Relaxed point defects in Sc4ZrC4 (I4/m)

Each is one defect in a periodic cell, named by the atoms that it adds and removes. Nearby atoms may have rearranged, and its site needn't be the most stable one. Unless it was free, the lattice is the bulk crystal's, which may come from another functional.

O in place of one C atom (C31OSc32Zr8, net moment 3.7 μB), relaxed in r2SCAN:
72
Lattice="-7.4978 7.4978 0 7.4978 0 9.2924 14.9956 14.9956 18.5849" pbc="T T T"
C -1.556 4.507 2.282
Sc -5.12 8.337 2.326
Sc 1.375 2.911 4.647
C 0.741 5.336 4.632
Zr 0.003 7.496 4.648
C -2.156 6.755 4.653
Sc -2.906 8.869 4.651
C 4.491 1.599 6.974
Zr 3.758 3.756 6.982
Sc 0.848 5.126 6.965
C 3.017 5.909 6.965
Sc 2.378 8.337 6.969
Sc -0.835 9.874 6.973
C -1.556 12.005 7.013
C 6.781 2.175 9.294
Sc 6.194 4.615 9.294
Sc 2.909 6.121 9.294
C 5.388 6.75 9.294
C 2.17 8.231 9.294
Sc 4.58 8.868 9.294
Sc 1.386 10.361 9.294
O 0.741 12.774 9.294
C 9.083 3.031 11.598
Sc 8.344 5.112 11.631
Sc 5.123 6.662 11.62
C 4.488 9.096 11.613
Sc 6.658 9.884 11.621
Zr 3.755 11.243 11.618
C 5.899 11.986 11.62
C 2.98 13.406 11.578
Sc 2.379 15.842 11.62
Sc 10.406 6.127 13.938
C 9.659 8.239 13.939
C 6.765 9.653 13.941
Sc 8.873 10.409 13.94
Sc 6.133 12.092 13.942
C 5.341 14.253 13.935
Zr 7.501 14.994 13.939
Sc 4.592 16.367 13.937
C 8.239 12.834 13.955
Sc 8.344 12.61 16.249
Sc 12.62 6.662 16.26
C 11.986 9.096 16.267
C 9.083 10.529 16.281
Zr 11.253 11.243 16.262
C 10.478 13.406 16.302
Sc 9.876 15.842 16.26
Sc 6.658 17.382 16.259
C 5.899 19.484 16.26
Zr 14.967 7.598 18.586
C 14.265 9.642 18.586
Sc 13.625 12.092 18.586
Sc 10.375 13.625 18.586
C 12.841 14.263 18.586
Zr 14.995 14.984 18.586
C 9.631 15.696 18.586
Sc 12.097 16.369 18.586
Sc 8.875 17.915 18.586
C 8.239 20.333 18.586
C 16.6 10.514 20.901
Sc 15.844 12.624 20.914
Sc 12.608 14.155 20.901
C 11.988 16.595 20.906
Sc 14.16 17.372 20.907
Zr 11.256 18.752 20.897
C 10.515 20.905 20.914
Sc 17.904 13.625 23.234
C 17.156 15.737 23.233
C 14.262 17.151 23.231
Sc 13.631 19.589 23.231
Sc 20.106 14.155 25.563
C 16.6 18.012 25.564
